Relaxed point defects in ZnGeAs2 (I-42d)

Each is one defect in a periodic cell, named by the atoms that it adds and removes. Nearby atoms may have rearranged, and its site needn't be the most stable one. Unless it was free, the lattice is the bulk crystal's, which may come from another functional.

One As vacancy (As23Ge12Zn12, charge -3), loosely relaxed in r2SCAN:
47
Lattice="2.8356 -8.5069 -5.6018 2.8356 8.5069 -5.6018 8.5069 -2.8356 5.6018" pbc="T T T"
Zn 5.661 -2.854 -8.36
Zn 5.57 2.939 -8.198
As 7.125 -1.346 -7.154
As 4.303 -4.299 -6.965
As 4.242 1.327 -6.99
Zn 8.477 -2.795 -5.682
Zn 2.888 -2.846 -5.608
Ge 5.73 -0.094 -5.643
Zn 2.854 2.838 -5.598
Ge 5.509 -5.924 -5.431
Zn 3.144 -8.44 -5.271
As 7.082 -4.269 -4.293
As 9.965 -1.416 -4.266
As 7.137 1.412 -4.285
As 12.749 -4.281 -4.223
As 4.27 -1.414 -4.176
As 4.291 4.259 -4.224
Ge 4.894 -8.058 -3.405
Ge 5.728 -2.869 -2.851
Ge 5.701 2.798 -2.853
Zn 8.39 -5.697 -2.764
Ge 11.311 -2.879 -2.85
Zn 8.521 -0.02 -2.848
Zn 2.89 0.019 -2.747
As 7.006 -7.35 -1.617
As 4.38 -4.291 -1.37
As 9.911 -4.285 -1.402
As 7.092 -1.423 -1.389
As 9.934 1.418 -1.422
As 4.293 1.471 -1.375
As 7.103 4.243 -1.44
As 10.08 -9.989 -1.269
As 1.457 -1.406 -1.329
Ge 8.554 -8.445 -0.082
Zn 5.902 -5.798 -0.115
Ge 2.921 -2.821 0.012
Ge 8.536 -2.833 0.001
Zn 5.606 -0.056 0.034
Ge 8.484 2.807 -0.003
As 9.965 -7.065 1.444
As 7.089 -4.235 1.401
As 9.942 -1.41 1.428
As 7.061 1.398 1.421
As 4.023 -1.227 1.507
Ge 8.553 -5.632 2.831
Zn 5.677 -2.711 2.843
Ge 8.515 0.014 2.851

One As vacancy (As23Ge12Zn12, charge +1), loosely relaxed in r2SCAN:
47
Lattice="2.8356 -8.5069 -5.6018 2.8356 8.5069 -5.6018 8.5069 -2.8356 5.6018" pbc="T T T"
Zn 5.733 -2.91 -8.32
Zn 5.433 3.053 -8.214
As 7.114 -1.351 -7.06
As 4.248 1.38 -6.996
As 4.282 -4.328 -6.942
Zn 2.888 -2.821 -5.654
Zn 8.533 -2.859 -5.646
Ge 5.706 -0.005 -5.603
Zn 2.845 2.834 -5.588
Ge 5.698 5.656 -5.587
Ge 5.543 -5.893 -5.405
As 7.025 -4.263 -4.272
As 4.263 -1.402 -4.216
As 9.921 -1.412 -4.231
As 7.088 1.426 -4.187
As 4.278 4.236 -4.191
As 12.764 -4.312 -4.114
Ge 5.634 -8.393 -2.933
Zn 8.513 -5.618 -2.847
Ge 5.698 -2.823 -2.842
Ge 11.333 -2.832 -2.817
Zn 2.895 0.047 -2.811
Zn 8.522 0.009 -2.813
Ge 5.669 2.82 -2.771
As 7.093 -7.071 -1.462
As 9.933 -9.887 -1.413
As 4.303 -4.251 -1.41
As 9.932 -4.245 -1.421
As 1.485 -1.416 -1.41
As 7.117 -1.428 -1.423
As 9.95 1.417 -1.407
As 7.122 4.244 -1.413
As 4.242 1.426 -1.343
Zn 11.144 5.456 -0.166
Ge 8.492 -8.511 -0.031
Zn 5.703 -5.702 -0.004
Ge 8.526 -2.825 -0.015
Zn 5.691 -0.026 -0.042
Ge 8.525 2.811 -0.002
As 9.909 -7.038 1.329
As 7.09 -4.229 1.38
As 4.246 -1.386 1.396
As 9.927 -1.413 1.409
As 7.085 1.418 1.386
Ge 8.505 -5.639 2.802
Zn 5.682 -2.82 2.796
Ge 8.535 0.027 2.792

One As vacancy (As23Ge12Zn12, charge -1), relaxed in r2SCAN:
47
Lattice="2.8356 -8.5069 -5.6018 2.8356 8.5069 -5.6018 8.5069 -2.8356 5.6018" pbc="T T T"
Zn 5.747 -2.809 -8.366
Zn 5.506 2.993 -8.202
As 4.324 -4.24 -7.03
As 7.185 -1.433 -6.976
As 4.286 1.345 -6.965
Zn 2.899 -2.83 -5.672
Zn 8.469 -2.944 -5.564
Ge 5.74 -0.083 -5.592
Ge 11.322 -0.001 -5.61
Zn 2.883 2.838 -5.581
Ge 5.338 -5.942 -5.487
As 6.97 -4.387 -4.275
As 12.787 -4.253 -4.183
As 9.926 -1.453 -4.211
As 4.262 -1.425 -4.188
As 7.125 1.413 -4.224
As 4.306 4.261 -4.188
Ge 5.368 -8.271 -2.935
Ge 5.719 -2.872 -2.856
Zn 8.46 -5.662 -2.824
Ge 11.344 -2.839 -2.809
Zn 8.524 -0.006 -2.811
Zn 2.918 0.065 -2.8
Ge 5.699 2.8 -2.796
As 7.094 -7.172 -1.465
As 9.941 -9.841 -1.442
As 9.919 -4.259 -1.418
As 4.325 -4.244 -1.381
As 1.509 -1.413 -1.405
As 7.079 -1.418 -1.405
As 9.975 1.415 -1.414
As 4.234 1.501 -1.354
As 7.124 4.251 -1.408
Zn 11.177 5.541 -0.207
Zn 5.773 -5.725 -0.027
Ge 2.905 -2.816 0.047
Ge 8.524 -2.815 -0.021
Zn 5.617 -0.007 -0.023
Ge 8.534 2.826 -0.022
As 9.963 -7.085 1.351
As 7.113 -4.23 1.404
As 9.929 -1.397 1.409
As 7.08 1.431 1.36
As 4.181 -1.313 1.481
Ge 8.553 -5.653 2.794
Zn 5.659 -2.787 2.785
Ge 8.546 0.098 2.775

One As vacancy (As23Ge12Zn12, charge -2, atomic moments summing to 0.6 μB), loosely relaxed in r2SCAN:
47
Lattice="2.8356 -8.5069 -5.6018 2.8356 8.5069 -5.6018 8.5069 -2.8356 5.6018" pbc="T T T"
Ge 8.079 0.163 -8.662
Zn 5.665 -2.784 -8.443
Zn 5.49 2.967 -8.234
As 4.274 -4.244 -7.084
As 7.12 -1.457 -7.008
As 4.25 1.333 -6.98
Ge 5.333 -5.933 -5.571
Zn 8.475 -2.919 -5.586
Ge 5.713 -0.08 -5.606
Zn 2.854 2.835 -5.592
Zn 3.32 -8.146 -5.296
As 6.961 -4.375 -4.295
As 12.855 -4.132 -4.29
As 9.925 -1.452 -4.217
As 4.242 -1.442 -4.205
As 7.105 1.412 -4.23
As 4.29 4.263 -4.215
Ge 5.7 -2.881 -2.865
Zn 8.41 -5.696 -2.83
Ge 11.343 -2.882 -2.843
Zn 2.873 -0.001 -2.79
Zn 8.519 -0.005 -2.817
Ge 5.676 2.813 -2.811
As 7.027 -7.242 -1.529
As 4.33 -4.29 -1.402
As 9.893 -4.28 -1.435
As 7.076 -1.436 -1.412
As 9.957 1.431 -1.416
As 4.232 1.459 -1.392
As 7.12 4.235 -1.413
As 10.078 -9.944 -1.305
As 1.473 -1.361 -1.285
Ge 8.498 -8.528 -0.058
Zn 11.372 -5.695 -0.068
Zn 5.801 -5.757 -0.047
Ge 2.916 -2.839 0.015
Ge 8.521 -2.832 -0.016
Zn 5.607 -0.027 -0.019
Ge 8.555 2.856 0.003
As 9.914 -7.068 1.375
As 7.1 -4.241 1.405
As 9.921 -1.41 1.411
As 7.068 1.431 1.354
As 4.174 -1.349 1.483
Ge 8.476 0.047 2.781
Ge 8.565 -5.606 2.851
Zn 5.717 -2.776 2.858

One Zn vacancy (As24Ge12Zn11, charge -2), loosely relaxed in r2SCAN:
47
Lattice="2.8356 -8.5069 -5.6018 2.8356 8.5069 -5.6018 8.5069 -2.8356 5.6018" pbc="T T T"
Zn 5.619 -2.751 -8.504
As 4.263 -4.233 -7.054
As 7.078 -1.408 -7.026
As 4.252 1.401 -7.021
Ge 5.618 -5.68 -5.6
Zn 2.839 -2.86 -5.601
Zn 8.512 -2.831 -5.624
Ge 5.655 -0.009 -5.605
Zn 2.839 2.824 -5.599
As 4.167 -7.256 -4.406
As 12.853 -4.084 -4.38
As 7.07 -4.251 -4.222
As 4.22 -1.412 -4.168
As 9.931 -1.422 -4.202
As 7.078 1.416 -4.201
As 4.265 4.263 -4.204
Ge 5.638 -8.46 -2.854
Zn 2.899 -5.77 -2.906
Zn 8.498 -5.666 -2.809
Ge 11.368 -2.886 -2.848
Ge 5.67 -2.843 -2.811
Zn 8.51 -0.004 -2.803
Ge 5.667 2.837 -2.803
Zn 2.738 -0.056 -2.701
As 7.087 -7.101 -1.405
As 4.256 -4.289 -1.437
As 9.923 -4.252 -1.397
As 7.081 -1.427 -1.386
As 4.231 1.432 -1.398
As 9.924 1.419 -1.402
As 7.114 4.231 -1.394
As 10.089 -9.986 -1.222
As 1.287 -1.376 -1.197
Ge 8.53 -8.541 -0.041
Zn 5.696 -5.66 0.009
Ge 2.852 -2.831 -0.024
Ge 8.511 -2.84 0.011
Zn 5.645 0.001 0.021
Ge 8.561 2.861 0.034
As 9.917 -7.113 1.405
As 7.111 -4.257 1.44
As 9.913 -1.415 1.429
As 7.099 1.43 1.391
As 4.272 -1.441 1.454
Ge 8.571 -5.662 2.844
Ge 8.452 -0.016 2.829
Zn 5.769 -2.78 2.903

One Ge vacancy (As24Ge11Zn12, charge -4), relaxed in r2SCAN:
47
Lattice="2.8356 -8.5069 -5.6018 2.8356 8.5069 -5.6018 8.5069 -2.8356 5.6018" pbc="T T T"
Zn 5.688 -0.02 -11.133
Ge 8.5 -0.141 -8.353
Zn 5.803 -2.724 -8.293
Zn 5.536 2.73 -8.263
As 4.27 -4.232 -6.987
As 6.957 -1.161 -6.842
As 4.334 1.208 -6.804
Zn 8.365 -2.758 -5.717
Zn 2.916 2.82 -5.715
Ge 5.663 -5.716 -5.604
Ge 11.315 -0.011 -5.598
Ge 5.69 5.629 -5.606
Zn 2.898 -2.753 -5.489
Zn 8.45 2.708 -5.472
As 4.485 -1.316 -4.37
As 6.831 1.282 -4.384
As 7.053 -4.254 -4.207
As 9.848 -1.413 -4.238
As 4.245 4.27 -4.169
As 4.279 -7.107 -4.122
As 12.721 -4.224 -4.117
Ge 5.535 -2.845 -2.858
Zn 2.944 -0.116 -2.928
Zn 8.402 0.133 -2.949
Ge 5.783 2.816 -2.881
Zn 8.5 -5.651 -2.805
Ge 11.36 2.82 -2.788
Ge 11.348 -2.67 -2.747
As 7.092 -1.455 -1.492
As 4.267 1.44 -1.465
As 9.946 -9.926 -1.386
As 7.085 -7.105 -1.415
As 4.261 -4.335 -1.364
As 9.951 -4.236 -1.417
As 1.449 -1.407 -1.396
As 9.889 1.426 -1.408
As 7.06 4.292 -1.367
Zn 5.714 0.006 -0.091
Ge 8.5 -2.832 -0.042
Ge 8.522 2.892 -0.003
As 4.309 -1.418 1.339
As 9.938 -7.107 1.404
As 7.111 -4.281 1.393
As 9.951 -1.422 1.369
As 7.112 1.423 1.391
Zn 5.682 -2.848 2.793
Ge 8.55 -0.011 2.795

One Ge vacancy (As24Ge11Zn12, charge -3, atomic moments summing to 0.6 μB), relaxed in r2SCAN:
47
Lattice="2.8356 -8.5069 -5.6018 2.8356 8.5069 -5.6018 8.5069 -2.8356 5.6018" pbc="T T T"
Zn 5.691 -0.009 -11.162
Ge 8.484 -0.103 -8.369
Zn 5.75 -2.766 -8.321
Zn 5.591 2.76 -8.309
As 4.254 -4.234 -6.981
As 6.918 -1.192 -6.889
As 4.377 1.236 -6.865
Zn 8.376 -2.753 -5.658
Ge 5.678 -5.702 -5.621
Ge 11.322 -0.008 -5.602
Zn 2.914 2.804 -5.634
Ge 5.688 5.635 -5.61
Zn 2.895 -2.757 -5.475
Zn 8.457 2.718 -5.464
As 4.484 -1.313 -4.377
As 6.843 1.3 -4.374
As 4.281 -7.091 -4.161
As 7.046 -4.244 -4.2
As 12.733 -4.241 -4.156
As 9.867 -1.396 -4.214
As 4.269 4.262 -4.162
Ge 5.535 -2.831 -2.851
Zn 2.947 -0.125 -2.924
Zn 8.397 0.129 -2.924
Ge 5.786 2.812 -2.858
Zn 8.499 -5.652 -2.803
Ge 11.362 -2.731 -2.762
Ge 11.357 2.823 -2.781
As 7.085 -1.453 -1.48
As 4.268 1.434 -1.465
As 9.941 -9.923 -1.398
As 7.077 -7.098 -1.41
As 4.271 -4.324 -1.361
As 9.947 -4.247 -1.409
As 1.451 -1.408 -1.399
As 9.905 1.402 -1.405
As 7.062 4.307 -1.367
Zn 5.697 0.002 -0.077
Ge 8.498 -2.832 -0.04
Ge 8.512 2.87 -0.002
As 9.925 -7.101 1.407
As 7.111 -4.277 1.394
As 4.288 -1.418 1.356
As 9.941 -1.44 1.387
As 7.1 1.418 1.393
Zn 5.681 -2.842 2.789
Ge 8.543 -0.003 2.796

One interstitial As atom (As25Ge12Zn12, charge +1), loosely relaxed in r2SCAN:
49
Lattice="2.8356 -8.5069 -5.6018 2.8356 8.5069 -5.6018 8.5069 -2.8356 5.6018" pbc="T T T"
Zn 6.588 -2.778 -8.443
As 4.234 1.473 -6.964
As 7.311 -1.237 -6.903
As 3.761 -4.438 -6.782
Ge 5.632 -5.654 -5.667
Zn 8.588 -2.862 -5.607
Ge 11.333 -0.052 -5.591
Ge 5.656 0.03 -5.631
Zn 2.893 8.363 -5.541
As 4.578 4.183 -4.442
As 7.107 -4.254 -4.299
As 4.266 -7.109 -4.226
As 12.554 -4.265 -4.166
As 4.269 -1.405 -4.238
As 9.912 -1.426 -4.164
As 7.151 1.357 -4.241
Ge 5.78 -8.436 -2.861
Ge 5.735 -2.833 -2.908
Zn 2.784 -0.028 -2.856
Ge 5.723 2.752 -2.9
Zn 8.431 5.596 -2.87
Zn 2.851 -5.687 -2.822
Zn 8.501 -5.64 -2.843
Zn 8.512 -0.016 -2.779
Ge 11.292 2.811 -2.793
Ge 11.291 -2.771 -2.705
As 4.384 -4.28 -1.538
As 4.174 1.458 -1.522
As 7.008 4.213 -1.502
As 7.179 -7.083 -1.413
As 9.834 -4.196 -1.402
As 1.445 -1.481 -1.427
As 7.04 -1.4 -1.43
As 9.87 1.443 -1.378
As 9.782 -10.164 -1.297
Ge 3.048 -2.83 -0.181
Zn 5.59 0.057 -0.112
Ge 8.345 2.818 -0.057
Zn 5.705 -5.701 -0.043
Ge 8.43 -2.8 -0.009
Zn 11.142 -5.521 0.132
Zn 11.273 0.076 0.068
As 4.309 -1.395 1.338
As 9.871 -7.117 1.445
As 7.073 -4.274 1.385
As 9.851 -1.421 1.414
As 6.973 1.373 1.386
As 10.177 1.995 2.283
Ge 8.237 -0.22 2.83

One interstitial As atom (As25Ge12Zn12, charge +3), loosely relaxed in r2SCAN:
49
Lattice="2.8356 -8.5069 -5.6018 2.8356 8.5069 -5.6018 8.5069 -2.8356 5.6018" pbc="T T T"
Zn 5.822 -2.638 -8.256
As 4.38 1.314 -7.096
As 4.18 -4.296 -6.982
As 7.223 -1.334 -6.913
Zn 2.978 2.606 -5.747
Ge 5.685 -5.674 -5.6
Ge 5.723 -0.004 -5.557
Ge 11.29 0.004 -5.583
Zn 8.529 -2.85 -5.514
As 4.358 4.207 -4.266
As 4.252 -7.077 -4.22
As 12.712 -4.251 -4.247
As 7.06 -4.247 -4.188
As 4.266 -1.411 -4.218
As 7.119 1.449 -4.172
As 9.933 -1.422 -4.146
Zn 2.867 -5.631 -2.854
Ge 5.698 -8.455 -2.829
Zn 8.468 -5.654 -2.792
Ge 11.317 -2.866 -2.769
Ge 5.651 -2.832 -2.808
Zn 2.894 0.007 -2.823
Zn 8.494 -0.03 -2.754
Ge 5.674 2.755 -2.731
As 1.396 -1.372 -1.468
As 7.08 -7.072 -1.388
As 4.232 -4.245 -1.408
As 9.884 -4.249 -1.397
As 7.044 -1.417 -1.401
As 4.232 1.398 -1.37
As 9.933 1.455 -1.395
As 7.016 4.308 -1.44
As 9.794 -10.006 -1.33
Ge 2.843 -2.734 -0.109
Ge 8.384 2.876 -0.068
Zn 5.658 -5.641 -0.013
Zn 11.301 -5.601 0.015
Ge 8.456 -2.832 -0.045
Zn 0.025 0.009 -0.014
Zn 5.654 -0.025 0.01
As 9.924 -7.103 1.371
As 7.081 -4.248 1.392
As 4.216 -1.416 1.398
As 9.861 -1.446 1.444
As 7.029 1.423 1.409
As 10.332 1.403 1.442
Ge 8.535 -5.656 2.743
Zn 5.634 -2.852 2.743
Ge 8.343 -0.088 2.877

One interstitial As atom (As25Ge12Zn12, charge -1), loosely relaxed in r2SCAN:
49
Lattice="2.8356 -8.5069 -5.6018 2.8356 8.5069 -5.6018 8.5069 -2.8356 5.6018" pbc="T T T"
Zn 5.771 -2.592 -8.56
Ge 8.809 -0.228 -8.192
Zn 5.626 2.921 -8.205
As 4.237 -3.946 -7.208
As 7.123 -1.429 -6.882
As 4.243 1.432 -6.918
Ge 5.49 -5.342 -5.674
Zn 8.438 2.87 -5.606
Zn 2.851 2.958 -5.585
Zn 8.519 -2.838 -5.485
Ge 5.709 0.038 -5.546
As 5.09 -8.332 -4.678
As 3.64 -6.461 -4.642
As 12.763 -4.078 -4.291
As 4.239 -1.332 -4.157
As 9.946 -1.343 -4.174
As 4.295 4.351 -4.199
As 7.035 -4.21 -4.133
As 7.043 1.513 -4.139
Zn 8.478 -5.64 -2.773
Ge 5.652 -2.765 -2.773
Ge 11.349 -2.767 -2.796
Zn 2.761 0.055 -2.765
Zn 8.491 0.077 -2.814
Zn 8.573 5.351 -2.771
Ge 5.511 2.804 -2.697
As 9.716 -9.767 -1.666
As 4.245 -4.16 -1.361
As 9.895 -4.166 -1.401
As 1.325 -1.408 -1.44
As 7.07 -1.326 -1.395
As 9.924 1.481 -1.429
As 7.103 -7.04 -1.316
As 7.03 4.225 -1.343
As 4.006 1.39 -1.121
Ge 8.539 -8.444 0.017
Zn 11.337 -5.575 -0.007
Ge 2.864 -2.698 0.04
Ge 8.502 -2.727 -0.013
Ge 8.528 2.899 -0.002
Zn 5.678 0.033 0.102
As 7.154 -4.283 1.323
As 9.978 -7.052 1.431
As 9.922 -1.313 1.406
As 7.096 1.523 1.387
As 4.538 -1.604 1.515
Ge 8.519 -5.671 2.712
Ge 8.504 0.134 2.759
Zn 8.244 -2.697 5.283

One interstitial As atom (As25Ge12Zn12, charge -3), loosely relaxed in r2SCAN:
49
Lattice="2.8356 -8.5069 -5.6018 2.8356 8.5069 -5.6018 8.5069 -2.8356 5.6018" pbc="T T T"
Ge 8.463 -0.239 -8.329
Zn 4.648 -2.365 -8.166
As 4.269 1.496 -7.062
As 6.83 -1.578 -7.012
As 3.878 -4.796 -5.975
Zn 8.438 -2.854 -5.635
Ge 5.654 0.05 -5.64
Ge 5.921 -5.691 -5.223
Zn 2.99 -2.688 -5.194
As 12.717 -3.949 -4.569
As 9.82 -1.317 -4.255
As 7.073 1.49 -4.266
As 4.188 4.403 -4.237
As 4.392 -7.207 -4.085
As 4.35 -1.187 -4.01
As 7.347 -4.225 -3.932
Ge 11.369 -2.725 -2.966
Zn 2.92 -5.67 -2.851
Zn 2.638 0.199 -2.867
Ge 5.572 2.894 -2.941
Ge 5.798 -2.71 -2.778
Zn 8.403 0.078 -2.809
Ge 11.256 2.848 -2.799
Zn 8.775 -5.783 -2.666
As 1.912 3.784 -2.59
As 10.749 -4.678 -1.684
As 9.995 -9.866 -1.58
As 7.005 4.326 -1.551
As 4.375 -4.227 -1.499
As 1.486 -1.468 -1.493
As 4.118 1.551 -1.47
As 7.122 -7.193 -1.428
As 9.856 1.467 -1.399
As 7.11 -1.354 -1.305
Ge 8.583 -3.22 -0.479
Zn 5.498 0.06 -0.225
Zn 0.215 0.166 -0.218
Ge 2.905 -2.9 -0.096
Ge 8.418 2.958 -0.135
Ge 8.565 -8.525 -0.029
Zn 5.744 -5.681 -0.043
Zn 11.32 0.02 0.011
As 9.78 -1.635 1.007
As 6.952 1.462 1.133
As 7.133 -4.252 1.335
As 4.264 -1.417 1.306
As 9.872 -7.067 1.476
Ge 8.403 -0.087 2.262
Zn 5.702 -2.818 2.688

One interstitial As atom (As25Ge12Zn12, charge +2, atomic moments summing to 0.6 μB), loosely relaxed in r2SCAN:
49
Lattice="2.8356 -8.5069 -5.6018 2.8356 8.5069 -5.6018 8.5069 -2.8356 5.6018" pbc="T T T"
Zn 6.599 -2.701 -8.461
As 4.244 1.45 -6.992
As 3.893 -4.404 -6.857
As 7.298 -1.211 -6.869
Ge 5.671 -5.672 -5.649
Zn 8.564 -2.85 -5.559
Ge 5.634 0.042 -5.599
Ge 11.326 -0.031 -5.585
Zn 2.908 8.416 -5.574
As 4.502 4.118 -4.414
As 7.08 -4.244 -4.257
As 4.261 -7.086 -4.22
As 12.587 -4.244 -4.214
As 4.254 -1.411 -4.23
As 9.925 -1.424 -4.157
As 7.136 1.378 -4.227
Ge 5.772 -8.416 -2.851
Ge 5.688 -2.832 -2.867
Zn 8.444 5.609 -2.851
Zn 2.838 -5.671 -2.821
Zn 8.497 -5.64 -2.842
Zn 2.797 -0.023 -2.85
Zn 8.498 -0.027 -2.779
Ge 5.722 2.743 -2.832
Ge 11.31 2.818 -2.822
Ge 11.292 -2.797 -2.71
As 4.327 -4.281 -1.485
As 4.197 1.418 -1.478
As 7.001 4.242 -1.462
As 7.167 -7.069 -1.404
As 9.842 -4.219 -1.403
As 1.429 -1.464 -1.437
As 7.042 -1.415 -1.422
As 9.886 1.438 -1.41
As 9.79 -10.112 -1.302
Ge 2.973 -2.81 -0.138
Zn 5.609 0.012 -0.075
Ge 8.362 2.813 -0.085
Zn 5.692 -5.692 -0.035
Ge 8.427 -2.827 -0.014
Zn 11.244 -0.012 -0.001
Zn 11.193 -5.551 0.08
As 9.893 -7.111 1.418
As 7.062 -4.275 1.389
As 9.848 -1.452 1.408
As 4.279 -1.408 1.372
As 6.99 1.384 1.388
As 10.204 1.928 2.096
Ge 8.272 -0.206 2.818

One interstitial Zn atom (As24Ge12Zn13, charge +2), loosely relaxed in r2SCAN:
49
Lattice="2.8356 -8.5069 -5.6018 2.8356 8.5069 -5.6018 8.5069 -2.8356 5.6018" pbc="T T T"
Zn 5.692 -2.793 -8.376
Zn 5.687 2.828 -8.373
As 4.317 -4.253 -6.982
As 7.086 -1.369 -6.982
As 4.239 1.451 -6.965
Zn 2.868 -8.47 -5.57
Ge 5.695 -5.688 -5.596
Zn 2.868 -2.859 -5.617
Zn 8.497 -2.763 -5.582
Ge 5.679 0.038 -5.594
Ge 11.339 0.011 -5.579
Zn 8.522 2.805 -5.603
Zn 2.876 2.906 -5.562
As 4.282 -7.072 -4.179
As 7.112 -4.252 -4.233
As 4.269 -1.419 -4.236
As 9.924 -1.381 -4.159
As 7.08 1.444 -4.171
As 4.275 4.315 -4.169
As 12.798 -4.174 -4.135
Ge 5.626 -2.904 -2.886
Ge 5.677 -8.499 -2.796
Zn 8.449 -5.647 -2.775
Ge 11.344 -2.788 -2.776
Zn 8.508 0.042 -2.796
Ge 5.695 2.888 -2.796
Zn 2.965 -0.047 -2.746
As 7.102 -7.106 -1.393
As 4.266 -4.257 -1.38
As 9.97 -4.289 -1.424
As 7.045 -1.518 -1.403
As 1.44 -1.381 -1.382
As 4.299 1.454 -1.402
As 9.971 1.586 -1.398
As 7.074 4.325 -1.382
As 9.906 -9.932 -1.346
Zn 8.61 -0.021 -0.088
Ge 8.478 -2.973 -0.016
Ge 2.864 -2.813 -0.008
Zn 5.635 -0.022 0.011
Ge 8.546 3.011 0.019
As 9.973 -7.108 1.391
As 7.068 -4.295 1.433
As 4.256 -1.418 1.435
As 7.169 1.437 1.404
As 9.883 -1.469 1.454
Ge 8.63 -5.619 2.725
Zn 5.694 -2.818 2.811
Ge 8.515 -0.004 2.932

One interstitial Zn atom (As24Ge12Zn13, charge +1, atomic moments summing to 0.6 μB), relaxed in r2SCAN:
49
Lattice="2.8356 -8.5069 -5.6018 2.8356 8.5069 -5.6018 8.5069 -2.8356 5.6018" pbc="T T T"
Zn 5.691 -2.798 -8.384
Zn 5.665 2.826 -8.39
As 4.322 -4.252 -6.974
As 7.093 -1.383 -6.979
As 4.241 1.427 -6.975
Zn 2.869 -8.485 -5.579
Ge 5.701 -5.689 -5.589
Zn 2.859 -2.849 -5.63
Zn 8.5 -2.796 -5.577
Ge 5.675 0.023 -5.592
Ge 11.345 0.013 -5.574
Zn 2.871 2.868 -5.562
As 4.275 -7.077 -4.18
As 7.094 -4.256 -4.203
As 12.792 -4.201 -4.164
As 4.25 -1.423 -4.228
As 9.925 -1.391 -4.173
As 7.08 1.452 -4.186
As 4.268 4.298 -4.176
Ge 5.61 -2.9 -2.863
Ge 5.68 -8.502 -2.795
Ge 11.347 -2.808 -2.796
Zn 8.506 0.041 -2.81
Ge 5.689 2.881 -2.8
Zn 8.444 -5.64 -2.743
Zn 2.971 -0.041 -2.721
As 7.089 -7.105 -1.372
As 4.24 -4.27 -1.392
As 9.96 -4.275 -1.429
As 7.068 -1.479 -1.441
As 1.465 -1.382 -1.378
As 4.314 1.455 -1.385
As 9.969 1.526 -1.421
As 7.081 4.32 -1.401
As 9.908 -9.929 -1.343
Zn 5.683 -5.665 0.009
Ge 8.517 -2.908 -0.025
Ge 2.861 -2.825 -0.001
Zn 5.677 0.003 0.014
Zn 8.573 -0.011 -0.035
Ge 8.53 2.961 -0.003
As 9.966 -7.086 1.389
As 7.102 -4.25 1.41
As 4.266 -1.404 1.414
As 7.129 1.476 1.448
As 9.941 -1.473 1.487
Ge 8.611 -5.595 2.74
Zn 5.695 -2.809 2.796
Ge 8.522 0 2.925

One interstitial Ge atom (As24Ge13Zn12, charge +2), loosely relaxed in r2SCAN:
49
Lattice="2.8356 -8.5069 -5.6018 2.8356 8.5069 -5.6018 8.5069 -2.8356 5.6018" pbc="T T T"
Zn 5.791 -2.711 -8.264
As 4.364 1.334 -7.092
As 4.198 -4.284 -6.948
As 7.183 -1.356 -6.926
Zn 2.985 2.671 -5.741
Ge 5.691 -5.676 -5.595
Ge 5.708 0 -5.573
Ge 11.3 -0.005 -5.579
Zn 8.514 -2.84 -5.532
As 4.266 -7.087 -4.218
As 7.073 -4.25 -4.182
As 12.731 -4.238 -4.216
As 4.267 -1.405 -4.201
As 9.917 -1.418 -4.152
As 7.108 1.441 -4.186
As 4.317 4.246 -4.23
Zn 2.872 -5.639 -2.856
Ge 5.69 -8.482 -2.822
Zn 8.488 -5.649 -2.782
Ge 11.319 -2.852 -2.783
Ge 5.663 -2.832 -2.805
Zn 2.879 -0.003 -2.789
Zn 8.479 -0.02 -2.775
Ge 5.666 2.797 -2.791
As 7.008 4.325 -1.462
As 7.093 -7.093 -1.399
As 4.249 -4.252 -1.412
As 9.91 -4.247 -1.386
As 1.41 -1.41 -1.437
As 7.065 -1.423 -1.392
As 4.253 1.423 -1.388
As 9.914 1.453 -1.426
As 9.816 -10.012 -1.329
Ge 2.848 -2.792 -0.068
Ge 8.398 2.923 -0.083
Zn 5.671 -5.663 -0.02
Zn 11.317 -5.622 0.036
Ge 8.479 -2.836 -0.025
Zn 0.035 -0.008 -0.003
Zn 5.668 -0.004 -0.004
As 9.917 -7.098 1.383
As 7.083 -4.253 1.386
As 4.231 -1.407 1.383
As 9.893 -1.449 1.434
As 7.047 1.437 1.408
Ge 10.144 1.39 1.395
Zn 5.644 -2.84 2.733
Ge 8.523 -5.658 2.754
Ge 8.374 -0.09 2.895

One interstitial Ge atom (As24Ge13Zn12, charge +1, atomic moments summing to 0.6 μB), relaxed in r2SCAN:
49
Lattice="2.8356 -8.5069 -5.6018 2.8356 8.5069 -5.6018 8.5069 -2.8356 5.6018" pbc="T T T"
Zn 5.805 -2.754 -8.277
As 4.342 1.356 -7.07
As 4.171 -4.309 -6.967
As 7.176 -1.36 -6.944
Zn 2.973 2.723 -5.71
Ge 5.695 -5.676 -5.609
Zn 8.532 -2.84 -5.569
Ge 5.707 0 -5.584
Ge 11.299 -0.024 -5.558
Zn 2.883 8.454 -5.567
As 4.272 -7.085 -4.214
As 7.098 -4.251 -4.204
As 12.727 -4.268 -4.191
As 4.266 -1.406 -4.207
As 7.133 1.412 -4.194
As 4.327 4.256 -4.237
As 9.909 -1.429 -4.14
Ge 5.702 -8.479 -2.824
Zn 8.487 -5.661 -2.789
Zn 2.874 -5.639 -2.841
Ge 11.326 -2.855 -2.784
Ge 5.681 -2.834 -2.819
Zn 2.868 0.015 -2.81
Zn 8.486 -0.026 -2.764
Ge 5.682 2.786 -2.828
As 6.996 4.327 -1.522
As 7.103 -7.099 -1.388
As 4.272 -4.238 -1.427
As 9.906 -4.246 -1.389
As 1.432 -1.402 -1.442
As 7.058 -1.415 -1.383
As 4.263 1.425 -1.405
As 9.899 1.461 -1.42
As 9.796 -10.075 -1.249
Ge 2.884 -2.784 -0.063
Ge 8.358 2.943 -0.102
Zn 5.672 -5.658 -0.018
Zn 11.317 -5.633 0.027
Ge 8.482 -2.831 -0.022
Zn 5.678 0.043 0.004
As 9.914 -7.096 1.395
As 7.085 -4.248 1.391
As 4.264 -1.367 1.372
As 9.875 -1.424 1.43
Ge 10.073 1.422 1.415
As 7.079 1.45 1.417
Zn 5.643 -2.824 2.734
Ge 8.521 -5.656 2.769
Ge 8.308 -0.136 2.908
